Relaxed structures from a DFT study of interstitial H near the interface of GeO2 on Ge(001)

They can include metastable forms and reference structures, such as a clean host or a free molecule. Learned potentials proposed many of the starting structures, and made any amorphous part.

A periodic cell (Ge124H7O63, charge -1), relaxed in r2SCAN:
194
Lattice="11.3532 0 0 0 11.3532 0 0.4811 -0.3806 28.5721" pbc="T T T"
H 4.354 9.264 0.047
O 5.014 4.818 0.105
O 5.783 0.573 0.577
O 3.159 2.831 0.81
O 8.579 8.231 0.781
H 11.143 5.421 1.003
Ge 7.209 1.366 1.309
Ge 2.031 7.435 1.287
Ge 9.762 9.474 1.314
Ge 1.968 1.652 1.432
Ge 4.281 4.024 1.512
Ge 10.184 4.356 1.529
Ge 3.867 9.164 1.475
Ge 7.457 7.113 1.658
Ge 8.604 11.19 2.648
Ge 2.948 5.633 2.746
Ge 0.198 8.399 2.655
Ge 3.061 11.179 2.684
Ge 0.184 2.75 2.755
Ge 5.918 2.787 2.827
Ge 5.738 8.356 2.852
Ge 8.748 5.597 3.022
Ge 4.491 1.251 4.149
Ge 10.074 1.264 4.086
Ge 1.535 9.889 4.133
Ge 1.557 4.197 4.192
Ge 7.191 9.859 4.17
Ge 7.264 4.169 4.308
Ge 4.402 6.908 4.274
Ge 10.222 7.046 4.263
Ge 3.028 2.722 5.527
Ge 8.712 2.693 5.596
Ge 2.97 8.434 5.568
Ge 8.686 8.457 5.566
Ge 0.13 11.26 5.578
Ge 5.822 5.544 5.707
Ge 0.207 5.585 5.683
Ge 5.856 11.255 5.654
Ge 1.578 1.337 6.969
Ge 7.287 1.313 7.049
Ge 10.108 4.138 7.029
Ge 7.282 7.023 7.008
Ge 4.411 9.821 7.019
Ge 10.091 9.848 7.026
Ge 4.404 4.097 7.057
Ge 1.614 7.022 7.055
Ge 2.99 -0.087 8.397
Ge 0.194 2.746 8.441
Ge 3.021 5.582 8.447
Ge 8.679 5.581 8.415
Ge 0.153 8.412 8.447
Ge 5.862 8.42 8.441
Ge 8.704 -0.093 8.457
Ge 5.848 2.707 8.467
Ge 7.271 4.172 9.84
Ge 1.599 9.836 9.83
Ge 4.399 1.295 9.863
Ge 10.128 1.324 9.866
Ge 1.594 4.185 9.866
Ge 4.463 6.977 9.863
Ge 10.085 6.979 9.868
Ge 7.291 9.84 9.862
Ge 8.71 2.783 11.249
Ge 3.021 8.408 11.24
Ge 5.826 -0.134 11.255
Ge 11.527 -0.138 11.259
Ge 3.006 2.757 11.277
Ge 5.855 5.544 11.295
Ge 11.509 5.577 11.287
Ge 8.681 8.404 11.297
Ge 1.55 1.327 12.641
Ge 7.216 1.39 12.588
Ge 4.443 4.143 12.749
Ge 10.101 4.17 12.744
Ge 1.587 7.025 12.662
Ge 7.239 6.978 12.716
Ge 4.456 9.763 12.694
Ge 10.155 9.793 12.709
H 4.304 1.188 12.841
Ge 3.414 0.297 13.842
Ge 8.641 -0.042 13.891
Ge 11.534 2.678 14.097
Ge 2.992 5.611 14.078
Ge 8.71 5.647 14.148
Ge 5.921 2.761 14.19
Ge 5.786 8.339 14.165
Ge 0.32 8.457 14.19
Ge 7.323 9.846 15.313
Ge 10.075 1.204 15.408
Ge 1.648 4.11 15.46
Ge 10.222 6.99 15.534
Ge 7.319 4.222 15.575
Ge 4.614 1.309 15.729
Ge 4.253 7.03 15.653
Ge 1.726 9.93 15.717
Ge 9.184 8.94 16.574
Ge 10.958 10.709 16.736
Ge 8.991 2.898 16.78
Ge 3.347 3.053 16.923
Ge 11.385 5.275 16.854
Ge 5.652 5.474 16.886
Ge 6.033 11.068 16.937
O 10.186 4.063 17.344
Ge 2.834 8.363 17.317
O 4.494 4.277 17.541
H 6.922 0.52 17.883
H 0.648 5.689 18.172
O 6.398 6.414 18.208
O 8.423 8.766 18.186
O 8.471 2.172 18.323
O 10.775 0.126 18.358
O 2.496 2.505 18.386
Ge 4.652 9.651 18.367
O 2.157 7.381 18.742
O 3.949 11.056 19.224
O 10.69 7.455 19.422
O 6.722 3.881 19.562
Ge 9.201 8.367 19.693
O 5.502 8.735 19.653
O 1.095 9.722 19.738
Ge 8.24 3.015 19.82
Ge 6.352 7.214 19.764
Ge 0.969 7.982 19.877
Ge 11.054 10.771 19.914
Ge 2.595 2.958 20.065
O 9.608 4.021 20.212
O 3.832 4.16 20.321
O 1.114 3.756 20.507
O 7.95 7.454 20.483
O 9.697 9.828 20.535
Ge 5.499 4.398 20.722
Ge 3.96 0.204 20.877
O 11.466 0.727 20.963
O 2.853 1.538 21.047
O 5.642 6.122 20.959
O 8.032 1.89 21.143
O 5.584 0.672 21.336
Ge 10.941 3.891 21.329
O 1.245 7.603 21.566
O 3.486 10.214 21.882
Ge 6.563 1.894 22.095
O 10.881 5.413 22.142
O 5.876 3.506 22.186
Ge 11.207 1.081 22.648
O 10.662 2.736 22.606
O 5.678 8.404 22.587
Ge 0.412 6.724 22.83
O 10.03 -0.028 23.249
Ge 4.405 9.491 23.166
O 3.378 2.822 23.577
O 10.429 7.559 23.648
O 1.257 0.959 23.692
O 6.983 1.501 23.729
O 7.688 6.409 23.731
Ge 6.101 7.17 23.783
H 3.894 3.541 23.962
O 4.656 6.136 23.976
O 1.678 6.246 23.951
O 3.211 8.623 24.103
O 5.007 10.812 24.148
Ge 6.546 0.085 24.64
Ge 2.085 2.22 24.576
Ge 9.223 6.719 24.628
Ge 3.175 6.941 24.568
O 7.907 10.335 24.639
Ge 9.506 -0.29 24.901
O 0.984 3.538 24.879
O 10.027 5.241 25.125
O 6.013 8.229 25.192
O 10.468 9.778 25.566
H 9.482 0.963 25.75
O 2.806 1.508 26.001
Ge 11.241 4.308 25.98
O 8.725 7.627 26.054
O 6.399 0.676 26.284
O 3.096 6.732 26.306
Ge 7.08 8.014 26.544
O 1.697 10.182 26.475
O 10.388 3.002 26.794
O 11.799 7.726 26.916
Ge 11.521 9.444 26.89
Ge 2.648 0.152 27.073
O 0.87 5.103 27.202
O 6.38 6.609 27.3
Ge 1.735 6.632 27.436
O 6.905 9.463 27.509
O 4.185 10.77 27.475
O 8.124 4.357 27.646
Ge 5.926 10.94 27.555
Ge 9.357 3.225 28.211
Ge 6.953 5.409 28.446
O 10.81 9.925 28.419
O 1.767 0.668 28.493
O 8.597 1.653 28.505

A periodic cell (Ge124H7O63, charge -1), relaxed in r2SCAN:
194
Lattice="11.3532 0 0 0 11.3532 0 0.4811 -0.3806 28.5721" pbc="T T T"
O 5.013 4.826 0.1
H 4.352 9.277 0.056
O 5.787 0.571 0.58
O 3.165 2.828 0.8
O 8.58 8.229 0.775
H 11.143 5.425 1.01
Ge 7.212 1.369 1.313
Ge 2.033 7.438 1.289
Ge 9.762 9.473 1.308
Ge 1.974 1.654 1.431
Ge 4.281 4.025 1.505
Ge 10.184 4.359 1.536
Ge 3.867 9.17 1.485
Ge 7.457 7.116 1.661
Ge 8.606 11.189 2.647
Ge 2.946 5.629 2.743
Ge 0.195 8.399 2.655
Ge 3.055 11.182 2.699
Ge 0.187 2.749 2.754
Ge 5.915 2.789 2.828
Ge 5.739 8.357 2.857
Ge 8.746 5.6 3.028
Ge 10.078 1.26 4.085
Ge 1.525 9.884 4.144
Ge 4.492 1.254 4.158
Ge 1.555 4.197 4.196
Ge 7.191 9.861 4.174
Ge 7.261 4.169 4.312
Ge 4.401 6.903 4.271
Ge 10.221 7.049 4.271
Ge 3.02 2.718 5.534
Ge 8.713 2.688 5.59
Ge 2.966 8.422 5.568
Ge 8.683 8.461 5.576
Ge 0.113 11.252 5.593
Ge 5.816 5.543 5.712
Ge 0.208 5.587 5.69
Ge 5.859 11.257 5.662
Ge 1.57 1.327 6.974
Ge 10.104 4.134 7.026
Ge 7.275 7.025 7.013
Ge 4.402 9.816 7.011
Ge 7.305 1.307 7.055
Ge 4.397 4.095 7.062
Ge 1.613 7.019 7.072
Ge 10.072 9.845 7.057
Ge 0.161 2.716 8.438
Ge 5.859 2.706 8.45
Ge 8.677 5.579 8.41
Ge 5.844 8.421 8.441
Ge 2.966 11.232 8.396
Ge 8.695 -0.09 8.51
Ge 3.011 5.569 8.468
Ge 0.162 8.424 8.464
Ge 4.401 1.28 9.812
Ge 7.262 4.176 9.833
Ge 10.169 1.283 9.926
Ge 1.568 4.144 9.857
Ge 4.452 6.985 9.873
Ge 10.082 6.981 9.859
Ge 7.246 9.833 9.899
Ge 1.553 9.875 9.881
Ge 3.058 2.755 11.221
Ge 8.701 2.771 11.219
Ge 3.003 8.427 11.237
Ge 5.765 -0.124 11.287
Ge 5.864 5.563 11.293
Ge 11.492 5.555 11.279
Ge 8.693 8.414 11.303
Ge 0.359 0.031 11.421
Ge 7.208 1.385 12.569
Ge 1.588 6.998 12.637
Ge 10.189 9.854 12.635
Ge 4.439 4.156 12.712
Ge 10.068 4.157 12.729
Ge 7.26 6.98 12.712
Ge 4.387 9.782 12.763
Ge 1.953 1.56 13.049
Ge 8.625 -0.068 13.862
H 2.898 2.503 14.008
Ge 5.847 2.704 14.135
Ge 11.499 2.735 14.132
Ge 2.956 5.58 14.079
Ge 8.662 5.596 14.149
Ge 5.792 8.337 14.139
Ge 11.561 8.371 14.108
Ge 3.044 11.126 14.342
Ge 7.306 9.849 15.303
Ge 10.026 1.232 15.363
Ge 1.596 4.146 15.527
Ge 7.252 4.153 15.556
Ge 4.265 7 15.609
Ge 10.162 6.954 15.557
Ge 4.54 1.237 15.67
Ge 1.544 9.709 15.741
Ge 9.159 8.937 16.554
Ge 10.886 10.754 16.706
Ge 8.937 2.873 16.784
Ge 3.32 3.025 16.905
Ge 11.331 5.285 16.925
Ge 5.629 5.439 16.877
Ge 6.063 11.123 16.92
O 10.091 4.08 17.332
Ge 2.947 8.365 17.293
O 4.491 4.23 17.534
H 6.987 0.533 17.864
O 6.376 6.413 18.182
O 8.408 8.8 18.175
O 10.805 0.147 18.338
O 8.469 2.146 18.344
H 0.494 5.669 18.292
O 2.522 2.451 18.392
Ge 4.713 9.707 18.369
O 2.119 7.415 18.634
O 3.956 11.065 19.239
O 10.686 7.494 19.387
O 6.734 3.888 19.563
O 5.499 8.728 19.645
Ge 6.356 7.208 19.742
Ge 9.195 8.395 19.675
O 1.108 9.741 19.713
Ge 8.247 3.015 19.827
Ge 0.972 8.002 19.828
Ge 11.066 10.789 19.898
Ge 2.607 2.948 20.057
O 9.62 4.019 20.201
O 3.837 4.16 20.311
O 1.121 3.75 20.475
O 7.955 7.459 20.457
O 9.7 9.856 20.513
Ge 5.503 4.4 20.717
Ge 3.971 0.213 20.894
O 5.646 6.126 20.943
O 11.479 0.738 20.953
O 2.864 1.545 21.066
O 8.043 1.906 21.164
O 5.599 0.683 21.338
Ge 10.958 3.893 21.314
O 1.267 7.59 21.506
O 3.501 10.217 21.889
Ge 6.57 1.906 22.108
O 10.9 5.422 22.112
O 5.878 3.517 22.186
Ge 11.224 1.09 22.642
O 10.685 2.746 22.598
O 5.695 8.411 22.584
Ge 0.437 6.73 22.794
O 10.042 -0.017 23.238
Ge 4.424 9.495 23.173
O 3.391 2.83 23.585
O 10.458 7.566 23.622
O 1.272 0.965 23.686
O 6.985 1.52 23.743
O 7.715 6.424 23.714
Ge 6.124 7.178 23.78
O 1.71 6.249 23.904
H 3.91 3.542 23.977
O 4.681 6.142 23.97
O 3.23 8.625 24.107
O 5.023 10.822 24.146
Ge 6.559 0.095 24.648
Ge 2.096 2.224 24.579
Ge 9.25 6.731 24.612
Ge 3.194 6.938 24.558
O 7.923 10.349 24.63
Ge 9.523 -0.281 24.893
O 0.994 3.54 24.882
O 10.049 5.25 25.108
O 6.037 8.238 25.187
O 10.486 9.785 25.55
H 9.504 0.974 25.742
O 2.815 1.508 26.003
Ge 11.246 4.312 25.98
O 8.748 7.638 26.038
O 6.416 0.679 26.292
O 3.1 6.714 26.291
Ge 7.104 8.018 26.54
O 1.707 10.183 26.469
O 10.386 3.009 26.791
O 0.46 7.726 26.892
Ge 11.531 9.444 26.881
Ge 2.659 0.149 27.073
O 0.872 5.106 27.204
O 6.402 6.609 27.287
Ge 1.743 6.634 27.431
O 6.924 9.464 27.507
O 4.199 10.764 27.459
O 8.128 4.359 27.648
Ge 5.939 10.938 27.558
Ge 9.361 3.228 28.214
Ge 6.958 5.412 28.446
O 10.812 9.918 28.409
O 1.778 0.658 28.494
O 8.601 1.656 28.509

A periodic cell (Ge124H7O63, charge -1), relaxed in r2SCAN:
194
Lattice="11.3532 0 0 0 11.3532 0 0.4811 -0.3806 28.5721" pbc="T T T"
H 4.328 9.287 0.043
O 5.023 4.826 0.1
O 5.767 0.605 0.571
O 3.157 2.864 0.786
O 8.584 8.258 0.763
H 11.131 5.442 0.985
Ge 7.195 1.39 1.311
Ge 2.021 7.454 1.301
Ge 9.76 9.501 1.308
Ge 1.964 1.69 1.409
Ge 4.278 4.046 1.504
Ge 10.177 4.382 1.53
Ge 3.856 9.187 1.475
Ge 7.464 7.143 1.647
Ge 8.6 11.214 2.641
Ge 0.185 2.776 2.744
Ge 2.951 5.654 2.746
Ge 0.189 8.43 2.657
Ge 3.039 11.214 2.661
Ge 5.909 2.813 2.829
Ge 5.741 8.38 2.835
Ge 8.746 5.628 3.018
Ge 4.471 1.276 4.136
Ge 10.073 1.291 4.073
Ge 1.524 9.931 4.12
Ge 1.554 4.222 4.188
Ge 7.188 9.88 4.162
Ge 7.263 4.2 4.303
Ge 4.412 6.935 4.261
Ge 10.22 7.073 4.263
Ge 3.024 2.751 5.526
Ge 2.971 8.469 5.53
Ge 0.115 -0.066 5.578
Ge 5.842 -0.073 5.632
Ge 8.713 2.72 5.581
Ge 8.681 8.483 5.565
Ge 0.213 5.616 5.677
Ge 5.824 5.574 5.704
Ge 7.273 1.339 7.015
Ge 1.575 1.359 6.963
Ge 10.113 4.163 7.016
Ge 7.283 7.049 7.013
Ge 1.63 7.071 7.024
Ge 4.411 9.838 7.005
Ge 10.071 9.876 7.034
Ge 4.403 4.133 7.056
Ge 2.988 -0.075 8.384
Ge 8.645 -0.073 8.448
Ge 5.856 2.732 8.444
Ge 0.19 2.764 8.432
Ge 3.023 5.641 8.426
Ge 8.686 5.601 8.407
Ge 0.165 8.439 8.419
Ge 5.854 8.441 8.447
Ge 4.41 1.312 9.833
Ge 10.088 1.338 9.823
Ge 1.597 4.237 9.821
Ge 7.271 4.189 9.827
Ge 10.106 7.012 9.836
Ge 1.602 9.853 9.822
Ge 4.463 7.011 9.888
Ge 7.247 9.861 9.903
Ge 11.497 -0.105 11.185
Ge 3.046 2.83 11.185
Ge 8.705 2.796 11.235
Ge 5.771 -0.101 11.316
Ge 5.878 5.562 11.293
Ge 11.511 5.597 11.265
Ge 8.706 8.419 11.276
Ge 3.038 8.467 11.28
Ge 1.482 1.485 12.424
Ge 7.23 1.391 12.592
Ge 1.621 7.008 12.637
Ge 4.457 4.143 12.738
Ge 10.099 4.19 12.714
Ge 7.303 6.978 12.695
Ge 10.171 9.83 12.688
Ge 4.436 9.8 12.839
H 2.283 0.582 13.561
Ge 8.643 -0.051 13.911
Ge 11.553 2.72 14.009
Ge 3.013 5.602 14.079
Ge 8.689 5.6 14.127
Ge 5.837 8.306 14.138
Ge 0.287 8.391 14.136
Ge 5.872 2.681 14.181
Ge 3.207 10.944 14.637
Ge 7.344 9.813 15.331
Ge 10.137 1.222 15.353
Ge 1.682 4.068 15.434
Ge 10.226 6.929 15.513
Ge 7.308 4.152 15.567
Ge 4.303 7.028 15.625
Ge 4.682 1.19 15.809
Ge 1.618 9.597 15.904
Ge 9.223 8.893 16.555
Ge 10.947 10.724 16.729
Ge 9.034 2.881 16.773
Ge 11.425 5.243 16.829
Ge 3.374 2.987 16.913
Ge 5.658 5.438 16.87
Ge 6.167 11.031 17.047
O 10.191 4.077 17.35
Ge 2.903 8.153 17.439
O 4.487 4.249 17.516
H 7.153 0.366 17.992
H 0.698 5.715 18.125
O 6.377 6.396 18.198
O 8.478 8.706 18.17
O 8.52 2.167 18.321
O 10.797 0.122 18.351
O 2.482 2.487 18.368
Ge 4.675 9.621 18.371
O 2.222 7.285 18.947
O 3.921 11.011 19.211
O 6.729 3.858 19.54
O 10.715 7.394 19.487
Ge 9.225 8.317 19.696
O 5.519 8.71 19.67
O 1.083 9.679 19.694
Ge 8.257 3.011 19.813
Ge 6.355 7.183 19.763
Ge 11.058 10.742 19.905
Ge 2.592 2.939 20.048
Ge 0.979 7.951 19.971
O 9.601 4.039 20.23
O 3.836 4.135 20.294
O 1.109 3.735 20.484
O 7.958 7.417 20.474
O 9.693 9.805 20.511
Ge 5.502 4.369 20.702
Ge 3.956 0.179 20.86
O 11.476 0.691 20.959
O 2.858 1.52 21.03
O 5.646 6.089 20.955
O 8.04 1.868 21.12
O 5.589 0.645 21.295
Ge 10.951 3.894 21.33
O 1.198 7.702 21.689
O 3.482 10.196 21.874
Ge 6.568 1.861 22.067
O 10.925 5.413 22.146
O 5.874 3.47 22.161
Ge 11.207 1.067 22.638
O 10.662 2.722 22.587
O 5.662 8.378 22.596
Ge 0.393 6.73 22.897
O 10.027 -0.037 23.245
Ge 4.395 9.478 23.165
O 3.348 2.852 23.545
O 1.258 0.959 23.679
O 6.988 1.476 23.701
O 10.387 7.547 23.684
O 7.663 6.389 23.77
Ge 6.082 7.161 23.81
H 3.876 3.558 23.938
O 4.636 6.131 24.009
O 1.655 6.248 24.02
O 3.202 8.624 24.115
O 5.004 10.81 24.127
Ge 6.542 0.074 24.631
Ge 2.077 2.228 24.559
Ge 3.164 6.948 24.605
O 7.904 10.326 24.642
Ge 9.193 6.706 24.669
Ge 9.502 -0.294 24.898
O 0.962 3.53 24.877
O 10.015 5.232 25.143
O 6.001 8.244 25.201
O 10.458 9.774 25.57
H 9.477 0.964 25.741
O 2.822 1.518 25.973
Ge 11.241 4.309 25.992
O 8.705 7.625 26.087
O 6.39 0.683 26.267
O 3.102 6.764 26.344
O 1.687 10.208 26.46
Ge 7.06 8.032 26.561
O 10.392 3.006 26.813
O 11.798 7.742 26.931
Ge 11.521 9.461 26.892
Ge 2.643 0.175 27.058
O 0.879 5.113 27.2
O 6.354 6.628 27.313
Ge 1.73 6.647 27.458
O 6.894 9.486 27.517
O 4.175 10.789 27.469
O 8.129 4.386 27.637
Ge 5.915 10.964 27.552
Ge 9.349 3.246 28.217
Ge 6.954 5.428 28.447
O 10.819 9.956 28.42
O 1.76 0.711 28.469
O 8.579 1.679 28.506

A periodic cell (Ge124H7O63, charge -1), relaxed in r2SCAN:
194
Lattice="11.3532 0 0 0 11.3532 0 0.4811 -0.3806 28.5721" pbc="T T T"
H 4.344 9.265 0.037
O 5.01 4.822 0.102
O 5.786 0.569 0.575
O 3.164 2.823 0.811
O 8.577 8.226 0.777
H 11.142 5.423 1.004
Ge 7.213 1.365 1.306
Ge 2.03 7.431 1.282
Ge 9.761 9.468 1.31
Ge 1.972 1.648 1.441
Ge 4.282 4.023 1.509
Ge 10.184 4.355 1.528
Ge 3.863 9.162 1.468
Ge 7.455 7.111 1.659
Ge 8.602 11.185 2.644
Ge 2.945 5.628 2.743
Ge 0.195 8.392 2.653
Ge 3.057 11.171 2.694
Ge 0.183 2.748 2.755
Ge 5.918 2.782 2.825
Ge 5.731 8.355 2.848
Ge 8.746 5.592 3.023
Ge 10.071 1.258 4.082
Ge 1.53 9.874 4.142
Ge 4.49 1.247 4.151
Ge 1.555 4.194 4.194
Ge 7.185 9.854 4.165
Ge 7.263 4.162 4.31
Ge 4.398 6.906 4.271
Ge 10.221 7.041 4.266
Ge 3.028 2.719 5.528
Ge 8.712 2.685 5.599
Ge 2.962 8.415 5.582
Ge 8.679 8.456 5.564
Ge 0.116 11.252 5.578
Ge 5.817 5.54 5.7
Ge 0.207 5.581 5.688
Ge 5.851 11.246 5.656
Ge 1.572 1.327 6.96
Ge 10.108 4.133 7.032
Ge 7.275 7.018 7.003
Ge 4.402 9.813 7.021
Ge 10.078 9.841 7.034
Ge 7.286 1.302 7.051
Ge 4.398 4.104 7.058
Ge 1.61 7 7.084
Ge 2.955 -0.111 8.393
Ge 0.191 2.729 8.439
Ge 5.85 2.714 8.449
Ge 8.676 5.58 8.41
Ge 5.832 8.387 8.438
Ge 8.689 -0.105 8.477
Ge 3.026 5.567 8.489
Ge 0.155 8.419 8.453
Ge 4.381 1.299 9.812
Ge 7.27 4.17 9.834
Ge 10.131 1.316 9.876
Ge 1.585 4.143 9.896
Ge 4.415 7.013 9.913
Ge 10.084 6.978 9.861
Ge 1.625 9.788 9.863
Ge 7.248 9.814 9.858
Ge 0.2 -0.148 11.249
Ge 5.814 -0.084 11.203
Ge 8.73 2.804 11.246
Ge 3.019 2.707 11.305
Ge 5.839 5.545 11.269
Ge 11.525 5.593 11.294
Ge 8.661 8.389 11.295
Ge 3.175 8.586 11.373
Ge 7.224 1.403 12.543
Ge 1.651 7.063 12.587
Ge 1.593 1.254 12.709
Ge 4.426 4.153 12.733
Ge 10.123 4.18 12.739
Ge 7.236 6.942 12.713
Ge 10.139 9.803 12.678
Ge 4.7 10.155 13.085
Ge 8.622 -0.053 13.875
H 5.656 11.096 14.006
Ge 5.853 2.713 14.133
Ge 11.559 2.687 14.077
Ge 2.95 5.604 14.063
Ge 0.245 8.368 14.108
Ge 8.684 5.598 14.155
Ge 5.823 8.302 14.192
Ge 2.916 -0.065 14.333
Ge 7.345 9.83 15.327
Ge 10.06 1.229 15.361
Ge 1.639 4.107 15.486
Ge 7.253 4.165 15.559
Ge 4.265 6.989 15.625
Ge 10.192 6.959 15.559
Ge 4.516 1.282 15.671
Ge 1.534 9.771 15.736
Ge 9.188 8.932 16.592
Ge 10.882 10.758 16.742
Ge 8.949 2.877 16.766
Ge 3.353 3.052 16.942
Ge 11.36 5.25 16.872
Ge 5.636 5.45 16.902
Ge 6.038 11.119 16.89
O 10.113 4.073 17.323
Ge 2.951 8.394 17.275
O 4.478 4.283 17.595
H 6.901 0.592 17.842
H 0.588 5.633 18.215
O 6.411 6.426 18.186
O 8.412 8.801 18.203
O 8.465 2.151 18.323
O 10.808 0.166 18.367
O 2.499 2.495 18.404
Ge 4.71 9.713 18.372
O 2.104 7.433 18.595
O 3.956 11.075 19.237
O 10.686 7.481 19.381
O 6.725 3.882 19.556
O 5.504 8.735 19.643
Ge 6.365 7.218 19.748
Ge 9.202 8.387 19.697
O 1.11 9.74 19.715
Ge 8.242 3.01 19.813
Ge 0.971 7.999 19.813
Ge 11.072 10.79 19.919
Ge 2.598 2.962 20.077
O 9.615 4.012 20.193
O 3.83 4.165 20.348
O 1.116 3.763 20.508
O 7.957 7.463 20.482
O 9.717 9.843 20.538
Ge 5.504 4.403 20.719
Ge 3.966 0.218 20.894
O 5.645 6.13 20.938
O 11.488 0.736 20.974
O 2.855 1.546 21.066
O 8.039 1.895 21.145
O 5.592 0.688 21.339
Ge 10.94 3.895 21.323
O 1.271 7.57 21.486
O 3.495 10.219 21.885
Ge 6.573 1.906 22.103
O 10.872 5.427 22.115
O 5.894 3.522 22.186
O 10.664 2.747 22.605
O 5.69 8.415 22.579
Ge 11.219 1.096 22.658
Ge 0.431 6.729 22.783
Ge 4.418 9.495 23.169
O 10.039 -0.014 23.25
O 3.397 2.828 23.591
O 10.459 7.573 23.616
O 1.269 0.974 23.697
O 6.989 1.514 23.736
O 7.712 6.428 23.704
Ge 6.12 7.179 23.772
O 1.706 6.247 23.89
H 3.91 3.549 23.974
O 4.677 6.141 23.957
O 3.224 8.623 24.1
O 5.016 10.822 24.143
Ge 3.189 6.934 24.547
Ge 6.555 0.092 24.643
Ge 2.097 2.233 24.587
Ge 9.248 6.736 24.603
O 7.916 10.343 24.627
Ge 9.513 -0.284 24.902
O 0.995 3.552 24.876
O 10.045 5.255 25.101
O 6.03 8.233 25.183
O 10.476 9.78 25.556
H 9.487 0.967 25.754
O 2.809 1.522 26.016
Ge 11.24 4.316 25.974
O 8.743 7.637 26.031
O 6.411 0.676 26.287
O 3.095 6.704 26.28
Ge 7.098 8.014 26.535
O 1.698 10.198 26.463
O 10.382 3.01 26.78
O 0.465 7.73 26.886
Ge 11.53 9.446 26.882
Ge 2.654 0.156 27.078
O 0.862 5.108 27.201
O 6.399 6.605 27.284
Ge 1.742 6.631 27.425
O 6.918 9.461 27.501
O 4.193 10.767 27.459
O 8.123 4.354 27.643
Ge 5.934 10.935 27.554
Ge 9.359 3.225 28.207
Ge 6.955 5.408 28.444
O 10.814 9.914 28.412
O 1.774 0.657 28.502
O 8.601 1.652 28.501
